Relaxed surfaces of KRh3O6 (P63/m)

Miller indices refer to the conventional cell with roughly a = 5.3 Å, c = 12.5 Å. A slab's termination, or an adsorbate's site, needn't be the most stable one. Unless it was free, the lattice is the bulk crystal's, which may come from another functional.

A (0001) slab with O added as an adsorbate (4 K, 25 O and 12 Rh atoms), relaxed in RPBE with the first 27 atoms held:
41
Lattice="5.3839 0 0 0 9.3253 0 0 0 28.7947" pbc="T T F"
K 0.01 6.219 6.869
O 0.892 1.541 8.849
O 3.589 0.001 8.889
O 3.567 3.121 8.887
O 0.903 4.701 8.854
O 3.627 6.205 8.862
O 0.882 7.745 8.856
Rh 0.001 0.003 9.823
Rh 2.675 1.554 9.807
Rh 0 3.107 9.782
Rh 2.694 7.769 9.815
Rh 2.694 4.664 9.851
Rh 0.01 6.216 9.925
O 4.492 1.569 10.771
O 1.776 3.106 10.794
O 4.485 4.63 10.818
O 1.824 6.227 10.847
O 4.465 7.792 10.816
O 1.798 9.315 10.797
K 5.382 3.105 13.133
K 2.69 7.768 13.162
O 4.516 1.565 15.448
O 1.773 3.129 15.478
O 4.49 4.652 15.497
O 1.8 6.231 15.524
O 4.468 7.769 15.5
O 1.793 9.293 15.476
Rh 2.714 1.553 16.404
Rh 5.382 9.316 16.447
Rh 5.382 3.118 16.484
Rh 2.691 4.673 16.478
Rh 5.361 6.217 16.491
Rh 2.69 7.764 16.519
O 3.601 0.022 17.421
O 3.577 3.099 17.417
O 0.89 4.673 17.388
O 0.869 7.774 17.389
O 0.938 1.549 17.523
O 3.582 6.204 17.455
O 0.96 1.536 18.935
K 3.652 1.558 19.648

A (0001) slab with O added as an adsorbate (4 K, 25 O and 12 Rh atoms), relaxed in RPBE with the first 27 atoms held:
41
Lattice="5.3839 0 0 0 9.3253 0 0 0 28.7947" pbc="T T F"
K 0.01 6.219 6.869
O 0.892 1.541 8.849
O 3.589 0.001 8.889
O 3.567 3.121 8.887
O 0.903 4.701 8.854
O 3.627 6.205 8.862
O 0.882 7.745 8.856
Rh 0.001 0.003 9.823
Rh 2.675 1.554 9.807
Rh 0 3.107 9.782
Rh 2.694 7.769 9.815
Rh 2.694 4.664 9.851
Rh 0.01 6.216 9.925
O 4.492 1.569 10.771
O 1.776 3.106 10.794
O 4.485 4.63 10.818
O 1.824 6.227 10.847
O 4.465 7.792 10.816
O 1.798 9.315 10.797
K 5.382 3.105 13.133
K 2.69 7.768 13.162
O 4.516 1.565 15.448
O 1.773 3.129 15.478
O 4.49 4.652 15.497
O 1.8 6.231 15.524
O 4.468 7.769 15.5
O 1.793 9.293 15.476
Rh 2.703 1.535 16.398
Rh 5.376 0.001 16.457
Rh 0.005 3.096 16.471
Rh 2.694 4.663 16.466
Rh 5.376 6.23 16.496
Rh 2.682 7.789 16.527
O 3.595 0.038 17.44
O 0.92 1.538 17.409
O 3.588 3.079 17.394
O 3.588 6.211 17.39
O 0.863 7.792 17.415
O 0.876 4.65 17.582
O 0.874 4.58 18.968
K 2.326 2.43 19.586

A (0001) slab with Cl added as an adsorbate (1 Cl, 4 K, 24 O and 12 Rh atoms), relaxed in RPBE with the first 27 atoms held:
41
Lattice="5.3839 0 0 0 9.3253 0 0 0 28.7947" pbc="T T F"
K 0.01 6.219 6.869
O 0.892 1.541 8.849
O 3.589 0.001 8.889
O 3.567 3.121 8.887
O 0.903 4.701 8.854
O 3.627 6.205 8.862
O 0.882 7.745 8.856
Rh 0.001 0.003 9.823
Rh 2.675 1.554 9.807
Rh 0 3.107 9.782
Rh 2.694 7.769 9.815
Rh 2.694 4.664 9.851
Rh 0.01 6.216 9.925
O 4.492 1.569 10.771
O 1.776 3.106 10.794
O 4.485 4.63 10.818
O 1.824 6.227 10.847
O 4.465 7.792 10.816
O 1.798 9.315 10.797
K 5.382 3.105 13.133
K 2.69 7.768 13.162
O 4.516 1.565 15.448
O 1.773 3.129 15.478
O 4.49 4.652 15.497
O 1.8 6.231 15.524
O 4.468 7.769 15.5
O 1.793 9.293 15.476
Rh 2.707 1.554 16.421
Rh 5.379 0.001 16.453
Rh 5.379 3.107 16.49
Rh 2.695 4.657 16.478
Rh 5.372 6.216 16.486
Rh 2.693 7.778 16.519
O 3.595 0.035 17.431
O 0.926 1.542 17.351
O 3.573 3.086 17.431
O 0.901 4.666 17.384
O 3.585 6.204 17.418
O 0.877 7.78 17.386
K 3.439 1.59 20.212
Cl 0.746 1.634 21.438

A (0001) slab (4 K, 24 O and 12 Rh atoms), relaxed in RPBE with the first 27 atoms held:
40
Lattice="5.3839 0 0 0 9.3253 0 0 0 28.7947" pbc="T T F"
K 0.01 6.219 6.869
O 0.892 1.541 8.849
O 3.589 0.001 8.889
O 3.567 3.121 8.887
O 0.903 4.701 8.854
O 3.627 6.205 8.862
O 0.882 7.745 8.856
Rh 0.001 0.003 9.823
Rh 2.675 1.554 9.807
Rh 0 3.107 9.782
Rh 2.694 7.769 9.815
Rh 2.694 4.664 9.851
Rh 0.01 6.216 9.925
O 4.492 1.569 10.771
O 1.776 3.106 10.794
O 4.485 4.63 10.818
O 1.824 6.227 10.847
O 4.465 7.792 10.816
O 1.798 9.315 10.797
K 5.382 3.105 13.133
K 2.69 7.768 13.162
O 4.516 1.565 15.448
O 1.773 3.129 15.478
O 4.49 4.652 15.497
O 1.8 6.231 15.524
O 4.468 7.769 15.5
O 1.793 9.293 15.476
Rh 0.001 0.001 16.443
Rh 2.702 1.554 16.368
Rh 0.001 3.107 16.479
Rh 2.692 4.665 16.471
Rh 5.367 6.217 16.486
Rh 2.691 7.77 16.512
O 3.595 0.039 17.441
O 0.934 1.542 17.428
O 3.573 3.082 17.439
O 0.897 4.663 17.406
O 3.583 6.204 17.444
O 0.875 7.783 17.407
K 2.7 1.559 19.427

A (0001) slab (4 K, 24 O and 12 Rh atoms), relaxed in RPBE with the first 27 atoms held:
40
Lattice="5.3839 0 0 0 9.3253 0 0 0 28.7947" pbc="T T F"
K 0.01 6.219 6.869
O 0.892 1.541 8.849
O 3.589 0.001 8.889
O 3.567 3.121 8.887
O 0.903 4.701 8.854
O 3.627 6.205 8.862
O 0.882 7.745 8.856
Rh 0.001 0.003 9.823
Rh 2.675 1.554 9.807
Rh 0 3.107 9.782
Rh 2.694 7.769 9.815
Rh 2.694 4.664 9.851
Rh 0.01 6.216 9.925
O 4.492 1.569 10.771
O 1.776 3.106 10.794
O 4.485 4.63 10.818
O 1.824 6.227 10.847
O 4.465 7.792 10.816
O 1.798 9.315 10.797
K 5.382 3.105 13.133
K 2.69 7.768 13.162
O 4.516 1.565 15.448
O 1.773 3.129 15.478
O 4.49 4.652 15.497
O 1.8 6.231 15.524
O 4.468 7.769 15.5
O 1.793 9.293 15.476
Rh 2.699 1.554 16.402
Rh 0.003 9.322 16.428
Rh 0.004 3.112 16.464
Rh 2.69 4.665 16.473
Rh 5.368 6.217 16.484
Rh 2.689 7.77 16.512
O 3.598 0.03 17.437
O 0.926 1.542 17.425
O 3.577 3.09 17.437
O 0.895 4.665 17.408
O 3.583 6.204 17.436
O 0.872 7.782 17.409
K 4.506 1.554 19.345
